Relaxed point defects in Li2CdGeO4 (I-42m)

Each is one defect in a periodic cell, named by the atoms that it adds and removes. Nearby atoms may have rearranged, and its site needn't be the most stable one. Unless it was free, the lattice is the bulk crystal's, which may come from another functional.

Ge in place of one O atom (Cd8Ge9Li16O31, charge +2), loosely relaxed in r2SCAN:
64
Lattice="-9.5528 0 0 0 -9.5528 0 -4.7764 -4.7764 7.9844" pbc="T T T"
Ge -4.722 -4.715 0.049
Cd -2.325 -2.335 0.06
Ge -9.515 -9.51 0.373
O -1.058 -5.756 0.884
O -5.763 -1.043 0.876
O -3.816 -8.552 0.955
O -8.56 -3.817 0.965
O -5.733 -5.731 1.083
O -3.703 -3.7 1.079
O -1.052 -1.047 1.288
Ge -7.724 -7.77 1.363
Li -4.766 -7.204 1.905
Li -7.209 -4.782 1.909
Li -2.335 -4.75 1.94
Li -4.746 -2.328 1.935
Li -2.525 -9.552 2.023
Li -9.551 -2.513 2.025
Li -10.05 -6.845 2.217
Li -6.792 -10.08 2.265
O -6.458 -8.288 2.746
O -8.26 -6.481 2.712
O -3.369 -6.162 2.837
O -6.163 -3.362 2.833
O -8.221 -11.029 3.006
O -3.482 -10.899 3.035
O -11.032 -8.224 3
O -10.926 -3.452 3.015
Cd -4.747 -4.742 3.719
Cd -9.617 -9.616 3.901
Ge -7.231 -7.231 4.042
Ge -2.477 -7.149 4
Ge -7.151 -2.484 4.004
Ge -2.442 -2.421 3.986
Cd -4.693 -9.68 4.442
Cd -9.722 -4.663 4.415
O -6.139 -6.135 4.834
O -8.248 -8.242 5.026
O -3.455 -3.457 5.021
O -10.968 -10.965 5.081
O -6.227 -10.996 5.097
O -3.528 -8.034 5.097
O -10.988 -6.225 5.091
O -8.043 -3.543 5.087
Li -9.343 -11.907 5.888
Li -11.907 -9.346 5.889
Li -7.237 -9.565 6.016
Li -9.565 -7.226 6.015
Li -4.815 -12.09 6.067
Li -4.834 -6.977 6.06
Li -12.091 -4.82 6.07
Li -6.989 -4.836 6.056
O -10.425 -13.406 6.633
O -13.403 -10.436 6.65
O -5.846 -8.463 6.841
O -8.571 -10.554 6.947
O -10.56 -8.561 6.949
O -8.455 -5.853 6.852
O -5.727 -13.356 7.178
Cd -11.577 -11.584 7.245
O -13.358 -5.724 7.182
Ge -4.81 -9.514 7.843
Ge -9.511 -4.808 7.835
Cd -7.21 -11.961 7.922
Cd -11.967 -7.208 7.933

Ge in place of one O atom (Cd8Ge9Li16O31, charge +4), loosely relaxed in r2SCAN:
64
Lattice="-9.5528 0 0 0 -9.5528 0 -4.7764 -4.7764 7.9844" pbc="T T T"
Cd -2.425 -7.152 0.111
Ge -4.84 -4.836 0.124
Cd -2.525 -2.528 0.075
Cd -7.156 -2.418 0.111
O -3.809 -8.562 0.985
O -0.987 -5.794 0.976
O -8.559 -3.813 0.986
O -1.067 -1.065 1.028
O -5.79 -0.991 0.974
O -3.847 -3.846 1.203
O -5.821 -5.816 1.359
Ge -7.111 -7.105 1.527
Li -2.451 -9.567 1.966
Li -2.327 -4.797 1.983
Li -9.565 -2.443 1.957
Li -4.795 -2.32 1.989
Li -4.551 -7.285 2.115
Li -7.272 -4.547 2.112
Li -6.911 -9.781 2.199
Li -9.781 -6.937 2.187
O -8.254 -10.89 2.879
O -3.433 -10.903 2.931
O -10.893 -8.259 2.886
O -6.26 -8.065 2.933
O -8.07 -6.255 2.938
O -3.301 -6.172 2.911
O -10.922 -3.412 2.908
O -6.166 -3.298 2.915
Cd -4.762 -4.765 3.734
Ge -7.233 -11.89 3.947
Ge -11.888 -7.23 3.948
Ge -2.411 -2.402 3.912
Cd -9.607 -9.611 4.053
Cd -9.669 -4.677 4.198
Cd -4.678 -9.665 4.269
Ge -7.164 -7.163 4.286
O -6.298 -10.834 5.01
O -3.386 -8.155 5.02
O -10.825 -6.286 4.997
O -8.168 -3.397 5.001
O -3.429 -3.435 4.991
O -10.995 -10.999 5.087
O -8.228 -8.23 5.136
O -6.071 -6.072 5.096
Li -4.995 -11.949 5.834
Li -11.931 -4.995 5.838
Li -7.222 -4.719 5.947
Li -9.481 -11.941 5.984
Li -11.928 -9.482 5.985
Li -4.713 -7.209 5.955
Li -7.259 -9.599 6.098
Li -9.595 -7.25 6.093
O -10.485 -13.474 6.67
O -13.474 -10.486 6.661
O -5.847 -8.47 6.908
O -8.466 -5.851 6.91
O -5.793 -13.245 6.957
Cd -12.136 -12.138 6.964
O -13.245 -5.777 6.963
O -8.635 -10.63 7.065
O -10.63 -8.625 7.064
Ge -5.075 -5.068 7.689
Ge -4.812 -9.538 7.882
Ge -9.532 -4.815 7.884

Ge in place of one O atom (Cd8Ge9Li16O31, charge -2), loosely relaxed in r2SCAN:
64
Lattice="-9.5528 0 0 0 -9.5528 0 -4.7764 -4.7764 7.9844" pbc="T T T"
Ge -4.746 -4.763 0.035
O -1.173 -1.184 0.832
O -3.775 -8.504 0.912
O -5.711 -1.041 0.934
O -5.78 -5.776 1.042
O -1.159 -5.583 1.007
O -8.52 -3.782 0.954
O -3.75 -3.684 1.027
Ge -8.617 -8.241 1.331
Li -2.458 -9.573 1.893
Li -9.59 -2.441 1.893
Li -4.801 -7.148 1.995
Li -7.184 -4.813 2.01
Li -2.481 -4.666 2.044
Li -4.735 -2.384 1.996
Li -6.851 -9.7 2.13
Li -9.926 -6.65 2.357
O -8.085 -11.079 2.829
O -11.228 -8.099 2.915
O -3.429 -10.874 2.981
O -6.056 -3.479 2.983
O -10.908 -3.384 2.985
O -6.051 -8.195 3.102
O -3.555 -6.015 3.068
O -8.227 -5.958 3.22
Cd -9.487 -9.432 3.559
Ge -11.892 -11.852 3.985
Ge -7.228 -7.205 4.02
Ge -2.555 -7.102 4.05
Ge -7.115 -2.452 3.967
Cd -4.725 -9.565 4.228
Cd -4.85 -4.747 4.339
Cd -9.644 -4.629 4.319
O -10.799 -10.784 4.906
O -6.148 -10.967 5.035
O -10.987 -6.158 5.05
O -8.238 -8.251 5.055
O -6.219 -6.262 5.134
O -8.137 -3.334 5.101
O -3.315 -3.306 5.074
O -3.41 -8.154 5.172
Li -9.448 -11.775 5.936
Li -7.223 -9.641 5.945
Li -11.833 -9.49 5.949
Li -9.629 -7.236 5.923
Li -7.244 -4.844 5.894
Li -4.739 -11.957 6.004
Li -4.848 -7.238 5.972
Li -11.99 -4.752 6.015
O -5.817 -13.456 6.618
O -10.449 -13.306 6.68
O -13.385 -5.88 6.729
O -13.318 -10.478 6.757
O -5.808 -8.628 6.792
O -8.612 -5.812 6.776
O -8.476 -10.584 7.034
O -10.557 -8.526 6.983
Cd -7.243 -7.26 7.684
Cd -11.835 -11.901 7.779
Ge -4.851 -4.871 7.847
Ge -9.545 -4.752 7.85
Cd -6.95 -12.035 7.949
Ge -4.777 -9.566 7.902
Cd -11.993 -7.103 7.928

Ge in place of one O atom (Cd8Ge9Li16O31, charge +3, atomic moments summing to 0.7 μB), loosely relaxed in r2SCAN:
64
Lattice="-9.5528 0 0 0 -9.5528 0 -4.7764 -4.7764 7.9844" pbc="T T T"
Ge -9.565 -9.554 0.061
Ge -4.804 -4.8 0.145
Cd -2.414 -2.418 0.088
O -1.015 -5.806 0.945
O -5.803 -1.019 0.941
O -3.823 -8.559 0.951
O -8.557 -3.825 0.955
O -1.036 -1.033 1.089
O -3.785 -3.784 1.162
O -5.756 -5.751 1.421
Ge -7.053 -7.05 1.467
Li -2.465 -9.565 1.947
Li -9.562 -2.455 1.941
Li -2.329 -4.797 1.97
Li -4.796 -2.322 1.975
Li -6.959 -9.805 2.129
Li -4.514 -7.267 2.092
Li -9.804 -6.981 2.12
Li -7.256 -4.511 2.092
O -8.235 -10.943 2.895
O -10.947 -8.241 2.898
O -6.281 -8.092 2.858
O -8.097 -6.282 2.86
O -3.306 -6.142 2.95
O -10.91 -3.429 2.93
O -3.452 -10.89 2.954
O -6.137 -3.303 2.952
Cd -4.787 -4.788 3.818
Cd -9.644 -9.647 3.939
Ge -2.416 -2.405 3.905
Ge -7.216 -11.913 3.984
Ge -11.912 -7.216 3.984
Ge -7.209 -7.209 4.205
Cd -4.69 -9.655 4.323
Cd -9.67 -4.681 4.264
O -10.832 -6.299 5.036
O -6.129 -6.13 5.021
O -8.135 -3.426 5.049
O -3.425 -3.433 4.991
O -10.994 -10.999 5.074
O -6.306 -10.841 5.05
O -8.272 -8.276 5.056
O -3.416 -8.121 5.071
Li -5.011 -11.99 5.865
Li -11.978 -5.013 5.868
Li -9.485 -11.934 5.989
Li -11.922 -9.487 5.99
Li -4.793 -7.11 6.029
Li -7.125 -4.793 6.018
Li -7.297 -9.584 6.098
Li -9.579 -7.29 6.092
O -10.486 -13.488 6.642
O -13.484 -10.489 6.64
O -5.872 -8.491 6.887
O -8.486 -5.879 6.89
O -5.778 -13.32 6.955
Cd -12.155 -12.16 6.969
O -13.316 -5.763 6.966
O -8.645 -10.633 7.081
O -10.631 -8.636 7.078
Ge -4.829 -9.545 7.865
Ge -9.541 -4.835 7.863
Cd -7.172 -11.985 7.973
Cd -11.987 -7.169 7.972

Ge in place of one O atom (Cd8Ge9Li16O31, charge +5, atomic moments summing to 0.9 μB), loosely relaxed in r2SCAN:
64
Lattice="-9.5528 0 0 0 -9.5528 0 -4.7764 -4.7764 7.9844" pbc="T T T"
Cd -2.422 -7.162 0.09
Ge -4.805 -4.799 0.099
Cd -2.513 -2.518 0.06
Cd -7.164 -2.416 0.083
O -3.805 -8.558 1.001
O -1.005 -5.8 0.991
O -8.553 -3.807 0.998
O -1.07 -1.07 1.025
O -5.797 -1.011 0.992
O -3.825 -3.824 1.193
O -5.773 -5.764 1.37
Ge -7.036 -7.021 1.491
Li -2.44 -9.569 1.972
Li -2.333 -4.795 1.996
Li -9.566 -2.439 1.966
Li -4.792 -2.331 2.001
Li -4.512 -7.276 2.127
Li -7.265 -4.501 2.125
Li -6.937 -9.807 2.195
Li -9.81 -6.948 2.193
O -6.288 -8.067 2.843
O -8.266 -10.901 2.901
O -3.423 -10.91 2.932
O -10.902 -8.266 2.904
O -8.081 -6.277 2.852
O -3.298 -6.156 2.948
O -10.918 -3.414 2.917
O -6.151 -3.294 2.956
Cd -4.756 -4.759 3.76
Ge -2.406 -2.405 3.915
Ge -7.236 -11.887 3.969
Ge -11.888 -7.234 3.967
Cd -9.627 -9.628 4.059
Cd -4.684 -9.669 4.222
Ge -7.185 -7.183 4.234
Cd -9.668 -4.682 4.193
O -6.29 -10.821 5.015
O -3.399 -8.173 5.019
O -10.817 -6.281 5.005
O -6.097 -6.098 5.049
O -8.179 -3.403 5.013
O -3.415 -3.423 5.025
O -11.007 -11.016 5.122
O -8.233 -8.236 5.106
Li -5.006 -11.958 5.832
Li -11.95 -5.006 5.834
Li -4.726 -7.218 5.933
Li -7.224 -4.731 5.931
Li -9.47 -11.936 5.993
Li -11.931 -9.473 5.989
Li -7.254 -9.594 6.088
Li -9.59 -7.249 6.083
O -10.514 -13.474 6.726
O -13.473 -10.513 6.718
O -5.803 -13.26 6.939
Cd -12.119 -12.119 6.949
O -5.831 -8.487 6.9
O -13.26 -5.787 6.944
O -8.484 -5.836 6.904
O -8.625 -10.626 7.057
O -10.626 -8.617 7.051
Ge -5.085 -5.078 7.679
Ge -4.828 -9.53 7.928
Ge -9.525 -4.834 7.932

Ge in place of one O atom (Cd8Ge9Li16O31, charge -1, atomic moments summing to 0.6 μB), loosely relaxed in r2SCAN:
64
Lattice="-9.5528 0 0 0 -9.5528 0 -4.7764 -4.7764 7.9844" pbc="T T T"
Ge -4.772 -4.741 0.025
O -3.812 -8.513 0.939
O -1.083 -5.717 0.938
O -8.543 -3.79 0.947
O -1.182 -1.153 0.876
O -5.739 -1.052 0.936
O -5.796 -5.77 1.024
O -3.734 -3.703 1.019
Ge -8.395 -8.362 1.392
Li -2.476 -9.574 1.907
Li -9.602 -2.449 1.907
Li -4.831 -7.161 1.987
Li -7.189 -4.805 1.993
Li -2.426 -4.71 1.982
Li -4.736 -2.396 1.984
Li -6.712 -9.819 2.312
Li -9.846 -6.686 2.324
O -8.116 -11.089 2.861
O -11.126 -8.1 2.863
O -3.447 -10.882 2.981
O -3.506 -6.054 2.972
O -6.081 -3.472 2.975
O -10.916 -3.414 2.977
O -6.027 -8.196 3.155
O -8.218 -5.984 3.169
Cd -9.489 -9.463 3.666
Ge -11.916 -11.884 3.968
Ge -7.206 -7.178 4.039
Ge -2.503 -7.11 3.984
Ge -7.135 -2.471 3.989
Cd -4.805 -4.776 4.206
Cd -4.688 -9.58 4.293
Cd -9.618 -4.649 4.294
O -10.842 -10.814 4.913
O -6.172 -10.959 5.031
O -10.988 -6.147 5.022
O -8.231 -8.205 5.075
O -3.38 -8.113 5.136
O -6.201 -6.187 5.122
O -8.143 -3.347 5.137
O -3.357 -3.331 5.055
Li -9.497 -11.796 5.929
Li -7.23 -9.609 5.935
Li -11.83 -9.471 5.929
Li -9.637 -7.204 5.93
Li -7.214 -4.808 5.95
Li -4.778 -11.971 5.992
Li -4.83 -7.188 5.964
Li -12.004 -4.758 5.996
O -10.495 -13.303 6.708
O -13.332 -10.468 6.711
O -5.85 -13.373 6.78
O -5.816 -8.591 6.79
O -13.398 -5.828 6.796
O -8.618 -5.786 6.785
O -8.532 -10.543 6.973
O -10.575 -8.501 6.974
Cd -11.875 -11.848 7.723
Cd -7.253 -7.224 7.705
Cd -7.132 -11.984 7.902
Ge -4.782 -9.553 7.866
Cd -12.009 -7.109 7.92
Ge -9.577 -4.752 7.862
Ge -4.865 -4.833 7.917

Ge in place of one Li atom (Cd8Ge9Li15O32, charge +3), loosely relaxed in r2SCAN:
64
Lattice="-9.5528 0 0 0 -9.5528 0 -4.7764 -4.7764 7.9844" pbc="T T T"
Ge -4.804 -4.759 0.014
Ge -4.746 -0.016 0.012
Cd -7.129 -2.4 0.113
Cd -2.421 -2.375 0.115
O -3.726 -8.516 1.027
O -8.649 -8.365 1.04
O -0.903 -5.959 1.037
O -5.823 -5.814 1.027
O -8.541 -3.805 1.094
O -3.77 -3.797 1.086
O -5.777 -0.98 1.084
O -1.008 -0.972 1.097
Li -7.159 -9.565 2
Li -2.4 -9.554 1.989
Ge -9.552 -7.161 1.999
Li -4.773 -7.165 1.961
Li -7.154 -4.779 1.99
Li -2.383 -4.764 1.999
Li -9.549 -2.391 2.026
Li -4.774 -2.389 1.993
O -3.367 -10.937 2.901
O -6.191 -8.174 2.892
O -3.358 -6.153 2.894
O -6.184 -3.391 2.903
O -8.2 -10.891 2.959
O -10.755 -8.068 2.952
O -8.345 -6.256 2.951
O -10.901 -3.437 2.961
Cd -4.787 -9.587 3.872
Cd -4.762 -4.741 3.872
Ge -7.146 -11.911 3.975
Ge -7.129 -7.227 4.03
Ge -2.418 -7.1 4.031
Ge -2.401 -2.416 3.974
Cd -9.497 -9.682 4.263
Cd -9.608 -4.644 4.273
O -3.405 -8.217 4.95
O -6.139 -10.89 5.023
O -6.142 -6.113 4.952
O -3.408 -3.438 5.022
O -10.985 -10.972 5.097
O -8.187 -8.165 5.068
O -10.915 -6.165 5.074
O -8.115 -3.355 5.099
Li -4.773 -11.941 5.923
Li -9.549 -11.938 5.985
Li -11.96 -9.52 5.961
Li -7.13 -9.531 6.01
Li -9.55 -7.165 6.049
Li -4.771 -7.164 5.986
Li -11.973 -4.799 6.011
Li -7.138 -4.81 5.962
O -10.518 -13.375 6.872
O -5.775 -13.301 6.904
O -13.328 -10.576 6.903
O -8.584 -10.503 6.874
O -10.603 -8.528 6.95
O -8.5 -5.799 6.949
O -5.829 -8.531 7.02
O -13.277 -5.793 7.024
Cd -7.297 -11.996 7.702
Cd -11.804 -11.884 7.7
Ge -14.266 -9.518 7.941
Ge -4.84 -4.808 7.944

Ge in place of one Li atom (Cd8Ge9Li15O32, charge +1), loosely relaxed in r2SCAN:
64
Lattice="-9.5528 0 0 0 -9.5528 0 -4.7764 -4.7764 7.9844" pbc="T T T"
Cd -7.147 -2.391 0.012
Cd -2.407 -2.385 0.021
O -8.492 -8.518 0.924
O -3.758 -8.518 0.991
O -5.797 -5.806 0.992
O -1.033 -5.837 0.968
O -8.539 -3.771 1.037
O -3.762 -3.78 1.046
O -5.789 -0.998 1.04
O -1.001 -1.004 1.021
Li -2.443 -9.614 1.943
Li -7.144 -9.545 2.008
Li -4.779 -7.161 1.968
Li -2.405 -4.786 2.013
Li -7.1 -4.709 1.956
Li -9.548 -2.386 2.007
Li -4.775 -2.388 1.975
Ge -9.538 -7.18 2.131
O -3.405 -10.958 2.926
O -6.141 -3.363 2.937
O -8.199 -10.893 2.972
O -6.148 -8.155 2.959
O -3.416 -6.163 2.963
O -10.905 -3.429 2.968
O -11.094 -8.351 3.069
O -8.019 -5.951 3.09
Ge -7.154 -11.911 3.994
Cd -4.765 -9.565 3.952
Cd -4.789 -4.759 3.972
Ge -2.395 -2.409 3.988
Ge -2.483 -7.19 4.065
Ge -7.078 -7.131 4.068
Cd -9.545 -9.593 4.159
Cd -9.563 -4.719 4.171
O -6.138 -10.897 5.039
O -8.164 -8.139 5.049
O -10.942 -6.192 5.041
O -3.406 -3.422 5.039
O -10.965 -10.962 5.088
O -3.481 -8.202 5.108
O -6.071 -6.136 5.117
O -8.133 -3.358 5.095
Li -9.548 -11.935 5.972
Li -4.771 -11.936 5.952
Li -11.967 -9.546 5.985
Li -7.146 -9.52 5.973
Li -9.552 -7.163 5.994
Li -4.782 -7.178 6.043
Li -11.954 -4.809 5.967
Li -7.139 -4.785 5.984
O -10.537 -13.358 6.848
O -5.77 -13.309 6.902
O -13.332 -10.572 6.915
O -8.56 -10.525 6.862
O -10.578 -8.53 6.917
O -13.281 -5.823 6.922
O -8.524 -5.799 6.918
O -5.821 -8.52 6.954
Cd -7.231 -11.965 7.787
Cd -11.861 -11.92 7.782
Ge -4.763 -9.524 7.94
Ge -4.778 -4.815 7.913
Ge -9.556 -9.541 7.96
Ge -9.548 -4.786 7.957

Ge in place of one Li atom (Cd8Ge9Li15O32, charge +2, atomic moments summing to 0.7 μB), loosely relaxed in r2SCAN:
64
Lattice="-9.5528 0 0 0 -9.5528 0 -4.7764 -4.7764 7.9844" pbc="T T T"
Ge -4.796 -4.766 0.009
Ge -4.753 -0.012 0.006
Cd -7.134 -2.39 0.08
Cd -2.416 -2.382 0.096
O -3.736 -8.519 1.03
O -8.597 -8.413 1.004
O -0.945 -5.912 1.014
O -5.816 -5.81 1.03
O -8.536 -3.791 1.073
O -3.771 -3.793 1.083
O -5.778 -0.986 1.079
O -1.007 -0.98 1.072
Li -7.152 -9.563 2.006
Li -2.395 -9.558 1.979
Ge -9.55 -7.166 1.993
Li -4.775 -7.164 1.971
Li -7.153 -4.767 1.981
Li -2.395 -4.765 2.01
Li -9.549 -2.388 2.016
Li -4.775 -2.389 1.994
O -3.369 -10.936 2.904
O -6.181 -8.175 2.913
O -3.372 -6.151 2.918
O -6.177 -3.392 2.91
O -8.196 -10.9 2.956
O -10.802 -8.109 2.982
O -8.304 -6.212 2.98
O -10.904 -3.427 2.958
Cd -4.778 -9.582 3.898
Cd -4.77 -4.746 3.908
Ge -7.152 -11.918 3.98
Ge -7.13 -7.212 4.039
Ge -2.425 -7.116 4.044
Ge -2.395 -2.407 3.979
Cd -9.506 -9.655 4.225
Cd -9.599 -4.673 4.234
O -6.138 -10.897 5.023
O -3.422 -8.213 4.986
O -6.133 -6.12 4.985
O -3.407 -3.426 5.025
O -10.974 -10.965 5.095
O -8.175 -8.167 5.083
O -10.93 -6.165 5.09
O -8.125 -3.359 5.097
Li -4.773 -11.938 5.932
Li -9.549 -11.938 5.986
Li -11.957 -9.521 5.965
Li -7.132 -9.535 6.007
Li -9.549 -7.166 6.039
Li -4.778 -7.166 5.986
Li -11.971 -4.793 6.005
Li -7.146 -4.809 5.965
O -10.522 -13.367 6.871
O -5.775 -13.316 6.883
O -13.328 -10.561 6.886
O -8.576 -10.517 6.88
O -10.592 -8.53 6.947
O -8.507 -5.802 6.95
O -5.823 -8.519 6.992
O -13.282 -5.808 6.981
Cd -7.264 -11.988 7.746
Cd -11.836 -11.896 7.739
Ge -14.279 -9.516 7.933
Ge -4.819 -4.808 7.928

Ge in place of one Cd atom (Cd7Ge9Li16O32, charge +2), loosely relaxed in r2SCAN:
64
Lattice="-9.5528 0 0 0 -9.5528 0 -4.7764 -4.7764 7.9844" pbc="T T T"
Cd -7.154 -7.154 0.093
Ge -4.776 -4.775 0.062
Cd -2.4 -2.4 0.085
O -8.565 -8.565 0.999
O -3.723 -8.535 1
O -1.016 -5.827 1.001
O -8.534 -3.721 0.998
O -5.83 -1.017 0.999
O -0.991 -0.991 0.994
O -5.778 -5.78 1.133
O -3.772 -3.773 1.132
Li -7.186 -9.567 1.907
Li -2.366 -9.543 1.904
Li -9.565 -7.188 1.906
Li -9.541 -2.367 1.904
Li -4.724 -7.194 1.987
Li -2.357 -4.827 1.987
Li -7.192 -4.724 1.985
Li -4.827 -2.359 1.986
O -3.374 -10.857 2.874
O -6.181 -8.245 2.874
O -8.247 -6.179 2.873
O -10.859 -3.371 2.875
O -3.311 -6.242 2.985
O -6.242 -3.311 2.985
O -8.4 -10.704 3.149
O -10.706 -8.399 3.149
Ge -7.222 -7.22 3.853
Ge -2.33 -2.329 3.852
Ge -9.554 -9.553 3.958
Cd -4.777 -9.551 3.961
Cd -9.552 -4.775 3.962
Cd -4.776 -4.776 3.965
Ge -7.223 -11.882 4.078
Ge -11.882 -7.223 4.08
O -10.704 -10.703 4.777
O -8.403 -8.403 4.775
O -3.308 -3.309 4.948
O -6.243 -6.243 4.95
O -6.179 -10.858 5.055
O -3.371 -8.248 5.057
O -10.856 -6.18 5.057
O -8.247 -3.372 5.056
Li -9.561 -11.918 6.028
Li -4.72 -11.91 5.952
Li -11.916 -9.565 6.028
Li -7.186 -9.545 6.027
Li -9.542 -7.188 6.027
Li -4.827 -7.196 5.951
Li -7.195 -4.829 5.952
Li -11.909 -4.723 5.95
O -5.781 -13.322 6.81
O -13.327 -5.776 6.806
O -10.571 -13.274 6.941
O -13.275 -10.57 6.942
O -8.564 -10.54 6.943
O -10.542 -8.562 6.944
O -5.83 -8.536 6.938
O -8.537 -5.829 6.939
Cd -11.952 -7.151 7.848
Cd -7.154 -11.949 7.854
Ge -4.779 -4.776 7.88
Ge -4.775 -9.551 7.962
Ge -9.552 -4.776 7.962

Ge in place of one Cd atom (Cd7Ge9Li16O32, charge +1, atomic moments summing to 0.8 μB), loosely relaxed in r2SCAN:
64
Lattice="-9.5528 0 0 0 -9.5528 0 -4.7764 -4.7764 7.9844" pbc="T T T"
Ge -4.778 -4.777 0.018
Cd -7.155 -7.156 0.066
Cd -2.396 -2.397 0.067
O -8.551 -8.552 1.006
O -3.725 -8.54 1.005
O -1.01 -5.826 1.005
O -8.539 -3.724 1.004
O -5.827 -1.011 1.005
O -1.001 -1.001 1.005
O -5.779 -5.78 1.09
O -3.774 -3.775 1.09
Li -7.182 -9.554 1.942
Li -2.37 -9.551 1.941
Li -9.554 -7.183 1.942
Li -9.551 -2.371 1.941
Li -4.725 -7.181 1.975
Li -2.371 -4.827 1.974
Li -7.18 -4.725 1.973
Li -4.828 -2.372 1.972
O -3.402 -10.895 2.871
O -6.153 -8.209 2.875
O -8.209 -6.15 2.873
O -10.896 -3.4 2.874
O -3.333 -6.219 2.965
O -6.218 -3.334 2.962
O -8.334 -10.771 3.104
O -10.771 -8.335 3.111
Ge -7.188 -7.186 3.881
Cd -4.777 -4.776 3.95
Ge -2.365 -2.362 3.878
Ge -7.211 -11.896 4.045
Ge -9.554 -9.553 4.035
Cd -4.776 -9.552 3.958
Cd -9.552 -4.775 3.958
Ge -11.895 -7.211 4.05
O -10.818 -10.815 4.846
O -8.291 -8.287 4.846
O -6.16 -10.887 5.049
O -6.191 -6.192 4.958
O -8.218 -3.394 5.049
O -3.359 -3.36 4.955
O -3.393 -8.22 5.052
O -10.885 -6.16 5.051
Li -9.562 -11.933 5.998
Li -4.734 -11.925 5.953
Li -11.933 -9.564 5.999
Li -7.172 -9.543 5.997
Li -9.541 -7.172 5.999
Li -4.817 -7.18 5.955
Li -7.18 -4.818 5.956
Li -11.925 -4.734 5.953
O -5.782 -13.322 6.848
O -13.325 -5.779 6.846
O -10.57 -13.284 6.935
O -13.284 -10.57 6.936
O -8.552 -10.553 6.926
O -10.553 -8.551 6.924
O -5.821 -8.535 6.935
O -8.536 -5.822 6.935
Cd -7.155 -11.948 7.872
Cd -11.949 -7.154 7.869
Ge -4.777 -4.776 7.915
Ge -4.775 -9.551 7.962
Ge -9.552 -4.776 7.963

One interstitial Li atom (Cd16Ge16Li33O64, charge +1), relaxed in r2SCAN:
129
Lattice="0 -9.5528 7.9844 9.5528 0 7.9844 -9.5528 0 7.9844" pbc="T T T"
Li -0.018 -2.358 2
Li -2.357 -0.019 1.999
O 1.327 -1.327 2.96
Cd 0.002 -4.773 4.01
Ge -2.381 -2.382 4.023
Ge 2.356 -2.355 3.968
Cd -4.773 0.001 4.009
Cd 4.774 -0.001 4.009
Cd 0.001 0 4.086
O 1.389 -3.398 5.033
O 3.399 -1.387 5.033
O -1.38 -1.38 5.095
Li -2.378 -4.777 5.992
Li 2.36 -4.761 5.959
Li -4.776 -2.379 5.992
Li 0.007 -2.392 6.007
Li 4.762 -2.359 5.957
Li 2.393 -0.007 6.007
O 1.068 -5.779 6.92
O 5.779 -1.067 6.92
O -1.01 -3.767 6.953
O 3.809 -3.808 6.997
O -3.766 -1.012 6.954
O 1.021 -1.02 6.955
Cd 2.397 -7.157 8.025
Ge 0.034 -4.782 7.971
Cd -2.385 -2.388 7.987
Cd 2.39 -2.39 8.007
Cd 7.158 -2.396 8.023
Ge 0.001 0 7.999
Ge 4.782 -0.033 7.971
Ge 4.778 -4.777 8.167
O 1.015 -8.539 8.994
O -0.959 -5.842 8.986
O 1.029 -3.765 9.039
O -5.84 -0.959 8.988
O -1.018 -1.02 9.042
O 3.766 -1.029 9.039
O 8.539 -1.015 8.994
O 3.744 -5.809 9.146
O -3.781 -3.782 9.066
O 5.81 -3.743 9.145
Li -2.274 -4.825 9.906
Li -4.824 -2.276 9.906
Li 2.358 -9.534 9.984
Li 0.019 -7.195 9.984
Li 4.781 -7.193 10.045
Li 2.36 -4.773 10.045
Li 7.195 -4.779 10.045
Li -0.005 -2.39 10.001
Li 4.774 -2.359 10.045
Li -2.388 -0.007 10.001
O -3.298 -6.254 10.778
O -6.253 -3.299 10.778
O -1.326 -8.227 10.944
O -1.394 -3.445 10.92
O -3.443 -1.395 10.919
O 3.389 -8.193 10.958
O 1.36 -6.164 10.958
O 6.16 -6.159 10.958
O 3.395 -3.395 10.959
O 8.195 -3.388 10.958
O 1.358 -1.356 10.966
O 6.166 -1.359 10.958
Cd -4.776 -4.777 11.19
Ge -7.099 -7.099 11.948
Ge -2.452 -2.453 11.949
Ge -2.355 -7.198 11.952
Ge 2.383 -7.17 12.007
Ge 7.177 -7.176 12.003
Cd 0 -4.779 11.994
Cd 4.778 -4.777 11.998
Ge 2.379 -2.378 12.003
Cd 0.001 -0.001 12.059
O -6.002 -6.003 12.868
O -3.55 -3.55 12.869
O -3.397 -8.166 13.017
O 6.15 -8.192 13.04
O -1.387 -6.155 13.017
O 3.406 -6.147 13.042
O 8.193 -6.149 13.04
O 1.361 -3.404 13.041
O 6.148 -3.405 13.042
O -1.441 -1.442 13.008
O 3.405 -1.36 13.04
O 1.381 -8.172 13.079
Li -4.776 -4.775 13.672
Li -4.758 -7.193 13.944
Li -2.359 -4.796 13.944
Li -7.151 -9.517 13.964
Li -2.391 -9.547 13.992
Li -9.516 -7.152 13.964
Li -0.005 -7.161 13.992
Li 4.778 -7.174 13.976
Li 2.38 -4.776 13.976
Li -0.035 -2.401 13.964
Li -2.4 -0.036 13.964
O -5.777 -8.485 14.905
O -1.019 -8.533 14.94
O 3.768 -8.542 14.937
O 8.55 -8.549 14.861
O 1.012 -5.786 14.938
O 5.799 -5.799 14.922
O -1.067 -3.776 14.904
O 3.755 -3.754 14.922
O 1.004 -1.004 14.861
O -3.806 -5.746 14.982
Cd 7.188 -7.187 15.938
Ge 4.777 -4.777 15.941
Cd 2.367 -2.365 15.939
Ge 0.001 0 15.931
Ge -4.781 -9.52 15.956
Cd -2.388 -7.164 15.995
Cd 2.388 -7.167 15.971
Ge -0.032 -4.771 15.955
O 5.842 -8.593 16.97
O -3.764 -8.525 17.024
O 1.021 -8.533 17.025
O -1.027 -5.788 17.024
O 0.96 -3.711 16.971
O 3.782 -5.771 17.05
Li 4.826 -7.278 17.89
Li 2.275 -4.728 17.89
Li 2.39 -9.547 17.985
Li 0.008 -7.164 17.985
O -1.355 -8.197 18.95
O 3.445 -8.158 18.903
O 1.396 -6.108 18.904
O 1.443 -8.111 20.991
